Relaxed structures from a DFT study of an adlayer of CO on Rh(211)

They can include metastable forms and reference structures, such as a clean host or a free molecule. Learned potentials proposed many of the starting structures, and made any amorphous part.

A slab (C19O19Rh72), relaxed in rev-vdW-DF2 with the first 36 atoms held:
110
Lattice="10.4379 0 0 -2.0876 10.227 0 0 0 25" pbc="T T F"
Rh 9.394 0.852 6
Rh 7.307 2.557 6
Rh 5.219 4.261 6
Rh 3.131 5.966 6
Rh 1.044 7.67 6
Rh -1.044 9.375 6
Rh 3.479 0 6.778
Rh 1.392 1.704 6.778
Rh -0.696 3.409 6.778
Rh 7.654 5.114 6.778
Rh 5.567 6.818 6.778
Rh 3.479 8.523 6.778
Rh 5.915 0.852 7.556
Rh 3.827 2.557 7.556
Rh 1.74 4.261 7.556
Rh -0.348 5.966 7.556
Rh 8.002 7.67 7.556
Rh 5.915 9.375 7.556
Rh 0 0 8.334
Rh 8.35 1.704 8.334
Rh 6.263 3.409 8.334
Rh 4.175 5.114 8.334
Rh 2.088 6.818 8.334
Rh 0 8.523 8.334
Rh 2.436 0.852 9.112
Rh 0.348 2.557 9.112
Rh 8.698 4.261 9.112
Rh 6.611 5.966 9.112
Rh 4.523 7.67 9.112
Rh 2.436 9.375 9.112
Rh 6.959 0 9.89
Rh 4.871 1.704 9.89
Rh 2.783 3.409 9.89
Rh 0.696 5.114 9.89
Rh -1.392 6.818 9.89
Rh 6.959 8.523 9.89
Rh 9.374 0.852 10.598
Rh 7.305 2.543 10.615
Rh 5.216 4.25 10.607
Rh 3.122 5.957 10.602
Rh 1.048 7.659 10.581
Rh -1.055 9.364 10.593
Rh 1.393 1.713 11.448
Rh 5.558 6.827 11.446
Rh 3.501 0.016 11.462
Rh 9.739 3.406 11.467
Rh 7.647 5.111 11.451
Rh 3.481 8.56 11.477
Rh 3.784 2.533 12.196
Rh 1.722 4.222 12.164
Rh 7.958 7.604 12.215
Rh -0.387 5.918 12.257
Rh 5.912 9.33 12.317
Rh 5.886 0.847 12.36
Rh 0.014 0.012 12.911
Rh 0.007 8.507 12.906
Rh 8.389 1.719 13.009
Rh 6.252 3.426 12.957
Rh 4.142 5.104 12.965
Rh 2.108 6.809 12.962
Rh 4.465 7.73 13.823
Rh 2.402 9.391 13.835
Rh 0.493 2.714 13.867
Rh 8.704 4.301 13.938
C 0.39 6.772 13.918
C 6.688 10.197 14.017
Rh 2.286 0.682 14.122
C 6.676 1.775 14.061
Rh 6.287 5.735 14.329
C 2.932 5.743 14.4
C -1.063 9.3 14.369
C 5.075 4.067 14.453
O 0.167 6.48 15.12
Rh 8.466 6.771 15.132
O 6.585 9.948 15.219
O 6.548 1.637 15.274
O 4.616 3.52 15.426
O -1.456 8.762 15.395
C 9.762 3.117 15.498
O 2.722 5.448 15.538
C 7.851 4.882 15.672
C 4.068 7.968 15.742
C 1.479 9.392 15.768
Rh 4.604 0.775 16.014
C 1.486 1.082 16.003
Rh 2.623 2.616 15.954
Rh 6.173 7.873 16.032
Rh 0.694 4.5 16.075
O 9.19 2.299 16.15
C 5.595 6.053 16.328
O 0.901 8.62 16.434
O 3.31 7.663 16.588
O 7.646 4.373 16.723
O 0.799 0.533 16.778
Rh 7.211 0.095 17.006
C 7.838 7.274 17.017
O 5.11 5.393 17.155
C 3.926 2.048 17.449
C 1.342 3.184 17.387
C 0.382 5.496 17.701
C 3.29 10.168 17.717
C 5.728 8.732 17.968
O 8.316 7.151 18.069
C 7.606 1.404 18.319
O 4.115 2.408 18.539
O 1.127 2.835 18.482
O 0.371 5.974 18.737
O 2.789 9.743 18.683
O 5.773 8.288 19.044
O 7.854 2.114 19.181

A slab (C19O19Rh72), relaxed in rev-vdW-DF2 with the first 36 atoms held:
110
Lattice="10.4379 0 0 -2.0876 10.227 0 0 0 25" pbc="T T F"
Rh 9.394 0.852 6
Rh 7.307 2.557 6
Rh 5.219 4.261 6
Rh 3.131 5.966 6
Rh 1.044 7.67 6
Rh -1.044 9.375 6
Rh 3.479 0 6.778
Rh 1.392 1.704 6.778
Rh -0.696 3.409 6.778
Rh 7.654 5.114 6.778
Rh 5.567 6.818 6.778
Rh 3.479 8.523 6.778
Rh 5.915 0.852 7.556
Rh 3.827 2.557 7.556
Rh 1.74 4.261 7.556
Rh -0.348 5.966 7.556
Rh 8.002 7.67 7.556
Rh 5.915 9.375 7.556
Rh 0 0 8.334
Rh 8.35 1.704 8.334
Rh 6.263 3.409 8.334
Rh 4.175 5.114 8.334
Rh 2.088 6.818 8.334
Rh 0 8.523 8.334
Rh 2.436 0.852 9.112
Rh 0.348 2.557 9.112
Rh 8.698 4.261 9.112
Rh 6.611 5.966 9.112
Rh 4.523 7.67 9.112
Rh 2.436 9.375 9.112
Rh 6.959 0 9.89
Rh 4.871 1.704 9.89
Rh 2.783 3.409 9.89
Rh 0.696 5.114 9.89
Rh -1.392 6.818 9.89
Rh 6.959 8.523 9.89
Rh 9.393 0.856 10.61
Rh 7.301 2.553 10.624
Rh 5.212 4.252 10.629
Rh 3.115 5.979 10.635
Rh -1.041 9.372 10.642
Rh 1.028 7.666 10.666
Rh 1.389 1.691 11.431
Rh 9.73 3.416 11.409
Rh 7.644 5.126 11.414
Rh 5.567 6.805 11.392
Rh 3.462 8.509 11.426
Rh 1.368 10.219 11.434
Rh 5.96 9.325 12.146
Rh 3.797 2.571 12.181
Rh 1.723 4.252 12.235
Rh 7.997 7.69 12.224
Rh 5.894 0.841 12.292
Rh -0.367 5.983 12.251
Rh 4.1 5.072 12.948
Rh 8.333 1.697 12.977
Rh 6.2 3.419 13.008
Rh 8.316 10.214 13.002
Rh 2.026 6.801 13.117
Rh -0.039 8.568 13.11
Rh 0.3 2.558 13.802
Rh 8.662 4.242 13.768
Rh 6.558 6.003 13.826
Rh 4.515 7.672 13.758
Rh 2.459 9.394 13.783
Rh 2.577 1.096 13.963
C 6.508 1.774 14.04
Rh 5.312 9.988 14.582
C -0.145 0.836 14.747
C 4.671 5.916 14.667
C 6.864 4.236 14.805
Rh 0.626 5.017 14.827
Rh 8.936 6.791 14.762
C 1.858 6.644 15.041
C -0.49 8.503 15.037
C 3.867 0.29 15.187
O 6.372 1.544 15.282
Rh 3.119 3.629 15.337
C 3.784 8.863 15.322
C 9.595 3.449 15.382
C 2.152 1.974 15.759
O 4.28 5.496 15.754
O 10.169 0.563 15.886
O 6.523 3.928 15.903
O -0.207 9.07 16.031
O 2.103 7.066 16.105
Rh 6.78 7.936 16.079
C -0.279 6.183 16.255
O 4.094 0.437 16.368
C 7.774 6.245 16.388
C 5.97 9.844 16.411
O 9.277 3.076 16.456
C 1.605 4.333 16.467
O 3.624 8.772 16.5
O 1.755 1.565 16.787
C 4.114 3.401 17.135
Rh 5.455 1.667 17.296
O 7.807 5.51 17.3
O 7.903 0.229 17.405
O -0.131 6.45 17.378
C 5.423 7.319 17.41
C 7.927 8.596 17.452
O 1.375 4.264 17.608
O 4.102 4.072 18.088
C 6.757 2.609 18.253
O 5.011 6.953 18.41
O 8.49 8.918 18.39
C 4.783 1.14 18.934
O 7.516 3.137 18.919
O 4.328 0.82 19.933

A slab (C19O19Rh72), relaxed in rev-vdW-DF2 with the first 36 atoms held:
110
Lattice="10.4379 0 0 -2.0876 10.227 0 0 0 25" pbc="T T F"
Rh 9.394 0.852 6
Rh 7.307 2.557 6
Rh 5.219 4.261 6
Rh 3.131 5.966 6
Rh 1.044 7.67 6
Rh -1.044 9.375 6
Rh 3.479 0 6.778
Rh 1.392 1.704 6.778
Rh -0.696 3.409 6.778
Rh 7.654 5.114 6.778
Rh 5.567 6.818 6.778
Rh 3.479 8.523 6.778
Rh 5.915 0.852 7.556
Rh 3.827 2.557 7.556
Rh 1.74 4.261 7.556
Rh -0.348 5.966 7.556
Rh 8.002 7.67 7.556
Rh 5.915 9.375 7.556
Rh 0 0 8.334
Rh 8.35 1.704 8.334
Rh 6.263 3.409 8.334
Rh 4.175 5.114 8.334
Rh 2.088 6.818 8.334
Rh 0 8.523 8.334
Rh 2.436 0.852 9.112
Rh 0.348 2.557 9.112
Rh 8.698 4.261 9.112
Rh 6.611 5.966 9.112
Rh 4.523 7.67 9.112
Rh 2.436 9.375 9.112
Rh 6.959 0 9.89
Rh 4.871 1.704 9.89
Rh 2.783 3.409 9.89
Rh 0.696 5.114 9.89
Rh -1.392 6.818 9.89
Rh 6.959 8.523 9.89
Rh 9.398 0.855 10.629
Rh 7.295 2.566 10.648
Rh 3.143 5.956 10.648
Rh 1.046 7.674 10.63
Rh -1.053 9.363 10.644
Rh 5.215 4.256 10.655
Rh 1.385 1.692 11.384
Rh 9.74 3.397 11.365
Rh 7.629 5.103 11.405
Rh 5.561 6.791 11.405
Rh 3.468 8.519 11.365
Rh 1.381 10.218 11.384
Rh 5.915 0.85 12.221
Rh 3.808 2.533 12.219
Rh 1.738 4.261 12.221
Rh -0.341 5.966 12.214
Rh 5.913 9.381 12.214
Rh 7.981 7.644 12.262
Rh 8.288 1.643 12.991
Rh 2.039 6.745 12.991
Rh -0.068 8.436 13.021
Rh 8.279 10.143 13.021
Rh 6.218 3.388 13.174
Rh 4.162 5.066 13.174
Rh 0.345 2.545 13.744
Rh 8.749 4.272 13.677
Rh 4.522 7.723 13.677
Rh 2.423 9.37 13.744
Rh 2.4 0.809 13.759
Rh 6.623 5.982 13.902
C 0.577 0.689 14.728
C 8.996 2.405 14.677
C 4.769 3.712 14.671
C 2.643 7.591 14.677
C 0.559 9.226 14.728
Rh 4.86 1.594 14.808
Rh 2.676 3.377 14.809
C 7.222 4.196 14.905
Rh 0.675 5.119 14.924
C 4.753 6.211 14.905
Rh 4.88 10.209 14.922
Rh 9.041 6.801 14.992
Rh 6.942 8.515 14.992
C 2.972 1.511 15.729
O 8.849 2.185 15.843
C 0.839 3.266 15.786
O 2.458 7.403 15.843
C 3.031 9.998 15.784
O 0.406 0.501 15.893
O 4.992 3.985 15.87
C 7.187 6.673 15.893
O 0.408 9.021 15.893
O 7.174 3.877 16.037
O 4.45 6.101 16.037
C -0.939 5.194 16.112
C 5.276 8.642 16.11
C 7.521 0.792 16.583
C 1.359 5.824 16.584
C 5.323 2.091 16.672
C 3.07 3.93 16.673
C -0.865 7.537 16.681
C 7.556 9.184 16.681
O 2.7 1.177 16.823
O 0.584 2.889 16.869
O 2.713 9.674 16.867
O 6.894 6.314 16.975
O 9.203 4.774 17.158
O 4.923 8.268 17.156
O 7.67 0.912 17.713
O 1.447 5.995 17.714
O 5.336 2.215 17.805
O 3.19 3.968 17.806
O -0.719 7.653 17.81
O 7.641 9.351 17.81

A slab (C19O19Rh72), relaxed in rev-vdW-DF2 with the first 36 atoms held:
110
Lattice="10.4379 0 0 -2.0876 10.227 0 0 0 25" pbc="T T F"
Rh 9.394 0.852 6
Rh 7.307 2.557 6
Rh 5.219 4.261 6
Rh 3.131 5.966 6
Rh 1.044 7.67 6
Rh -1.044 9.375 6
Rh 3.479 0 6.778
Rh 1.392 1.704 6.778
Rh -0.696 3.409 6.778
Rh 7.654 5.114 6.778
Rh 5.567 6.818 6.778
Rh 3.479 8.523 6.778
Rh 5.915 0.852 7.556
Rh 3.827 2.557 7.556
Rh 1.74 4.261 7.556
Rh -0.348 5.966 7.556
Rh 8.002 7.67 7.556
Rh 5.915 9.375 7.556
Rh 0 0 8.334
Rh 8.35 1.704 8.334
Rh 6.263 3.409 8.334
Rh 4.175 5.114 8.334
Rh 2.088 6.818 8.334
Rh 0 8.523 8.334
Rh 2.436 0.852 9.112
Rh 0.348 2.557 9.112
Rh 8.698 4.261 9.112
Rh 6.611 5.966 9.112
Rh 4.523 7.67 9.112
Rh 2.436 9.375 9.112
Rh 6.959 0 9.89
Rh 4.871 1.704 9.89
Rh 2.783 3.409 9.89
Rh 0.696 5.114 9.89
Rh -1.392 6.818 9.89
Rh 6.959 8.523 9.89
Rh 9.387 0.835 10.648
Rh 7.316 2.557 10.618
Rh 5.209 4.263 10.612
Rh 3.131 5.946 10.607
Rh 1.033 7.666 10.629
Rh -1.054 9.373 10.648
Rh 3.466 0.001 11.424
Rh 7.652 5.128 11.407
Rh 5.561 6.815 11.4
Rh 3.473 8.511 11.402
Rh 1.372 1.698 11.47
Rh -0.691 3.391 11.45
Rh 5.894 0.854 12.2
Rh 3.826 2.563 12.203
Rh 1.738 4.246 12.247
Rh -0.382 5.942 12.232
Rh 8 7.654 12.214
Rh 5.896 9.357 12.199
Rh 6.287 3.405 12.905
Rh 2.046 6.803 12.939
Rh 4.148 5.145 13.003
Rh 8.39 1.682 13.066
Rh -0.036 8.508 13.081
Rh 0.018 0.006 13.171
Rh 6.554 5.945 13.749
Rh 4.516 7.697 13.745
Rh 8.661 4.382 13.831
Rh 2.444 9.364 13.889
Rh 2.47 0.881 13.952
Rh 0.347 2.636 14.027
C 6.991 2.469 14.548
C 1.298 7.778 14.503
C 9.076 0.416 14.609
Rh 6.876 8.511 14.563
Rh 5.015 1.831 14.704
C -0.81 9.491 14.674
Rh 7.016 0.079 14.751
Rh 2.858 3.491 14.832
Rh 0.66 5.171 14.791
C 3.629 5.318 14.871
C 9.21 5.708 15.169
O 7.58 3.132 15.419
C 3.759 8.666 15.4
C 3.835 0.211 15.47
C 1.748 1.838 15.548
C 6.37 5.514 15.546
O 1.091 7.298 15.606
O 9.453 0.964 15.818
C 9.861 2.315 15.78
O 3.813 6.05 15.789
O -0.982 9.169 15.839
O 8.824 6.411 16.035
C 6.755 8.149 16.377
C 5.2 2.339 16.495
O 3.578 8.36 16.528
C 7.124 0.308 16.624
O 1.589 10.171 16.62
O 1.591 1.526 16.691
C 3.021 3.717 16.701
C 0.639 4.933 16.657
O 6.269 5.224 16.656
O 9.76 2.931 16.801
O 6.657 8.004 17.518
O 5.457 2.546 17.595
O 7.194 0.366 17.764
O 3.093 3.91 17.828
O 0.575 5.126 17.788
Rh -0.742 9.079 18.022
C 0.921 8.067 18.16
C 0.006 0.196 18.445
O 1.885 7.593 18.533
O 9.788 0.985 18.937
C -0.942 8.596 19.763
O -1.083 8.275 20.856

A slab (C19O19Rh72), relaxed in rev-vdW-DF2 with the first 36 atoms held:
110
Lattice="10.4379 0 0 -2.0876 10.227 0 0 0 25" pbc="T T F"
Rh 9.394 0.852 6
Rh 7.307 2.557 6
Rh 5.219 4.261 6
Rh 3.131 5.966 6
Rh 1.044 7.67 6
Rh -1.044 9.375 6
Rh 3.479 0 6.778
Rh 1.392 1.704 6.778
Rh -0.696 3.409 6.778
Rh 7.654 5.114 6.778
Rh 5.567 6.818 6.778
Rh 3.479 8.523 6.778
Rh 5.915 0.852 7.556
Rh 3.827 2.557 7.556
Rh 1.74 4.261 7.556
Rh -0.348 5.966 7.556
Rh 8.002 7.67 7.556
Rh 5.915 9.375 7.556
Rh 0 0 8.334
Rh 8.35 1.704 8.334
Rh 6.263 3.409 8.334
Rh 4.175 5.114 8.334
Rh 2.088 6.818 8.334
Rh 0 8.523 8.334
Rh 2.436 0.852 9.112
Rh 0.348 2.557 9.112
Rh 8.698 4.261 9.112
Rh 6.611 5.966 9.112
Rh 4.523 7.67 9.112
Rh 2.436 9.375 9.112
Rh 6.959 0 9.89
Rh 4.871 1.704 9.89
Rh 2.783 3.409 9.89
Rh 0.696 5.114 9.89
Rh -1.392 6.818 9.89
Rh 6.959 8.523 9.89
Rh 9.433 0.829 10.578
Rh 7.278 2.55 10.637
Rh 3.132 5.977 10.64
Rh -1.022 9.368 10.638
Rh 5.214 4.258 10.659
Rh 1.023 7.668 10.663
Rh 1.394 1.702 11.417
Rh -0.691 3.416 11.391
Rh 7.637 5.1 11.425
Rh 5.55 6.815 11.37
Rh 3.425 8.52 11.422
Rh 1.384 10.198 11.468
Rh 5.947 9.355 12.143
Rh 3.812 2.563 12.235
Rh 1.737 4.282 12.216
Rh -0.381 5.963 12.225
Rh 7.983 7.693 12.178
Rh 5.881 0.822 12.273
Rh 8.389 1.644 12.852
Rh 4.081 5.092 13.03
Rh 8.314 10.182 13.028
Rh 2.022 6.792 13.094
Rh 6.116 3.333 13.226
Rh 0.008 8.542 13.196
Rh 4.521 7.78 13.672
Rh 2.474 0.882 13.758
Rh 0.412 2.595 13.775
Rh 8.582 4.172 13.836
Rh 6.505 6.038 13.766
Rh 2.463 9.421 14.049
C 7.527 2.446 14.362
Rh 8.868 6.745 14.462
C 9.944 1.051 14.611
C 4.646 6.096 14.694
Rh 5.079 10.116 14.665
C 6.449 4.459 14.93
Rh 0.444 5.032 14.98
C 1.781 6.576 14.99
Rh 2.779 3.575 15.096
C -0.36 8.138 15.114
Rh 4.719 1.664 15.268
C 3.942 8.634 15.404
C 1.878 0.588 15.478
O 7.46 1.901 15.463
C 9.071 3.996 15.681
O 9.671 0.868 15.75
C 0.993 3.105 15.824
O 4.485 5.942 15.884
Rh 6.934 8.144 15.947
C 2.139 10.104 15.949
O 2.066 7.049 16.026
O 6.314 4.281 16.09
O -0.081 8.313 16.243
C 8.139 6.548 16.307
C 5.789 9.838 16.504
O 1.538 0.433 16.562
C 3.441 2.36 16.573
C 3.117 4.654 16.646
O 3.895 8.322 16.554
O 8.787 3.616 16.739
C 0.353 5.509 16.849
C 5.734 2.017 16.871
O 0.68 2.747 16.904
O 1.899 9.712 17.021
O 8.256 6.021 17.348
C 5.828 7.314 17.369
C 7.997 8.892 17.369
O 7.716 0.075 17.561
O 3.192 2.182 17.702
O 3.09 4.963 17.751
O 6.089 2.176 17.944
O 0.403 5.705 17.968
O 5.55 6.897 18.393
O 8.415 9.159 18.395
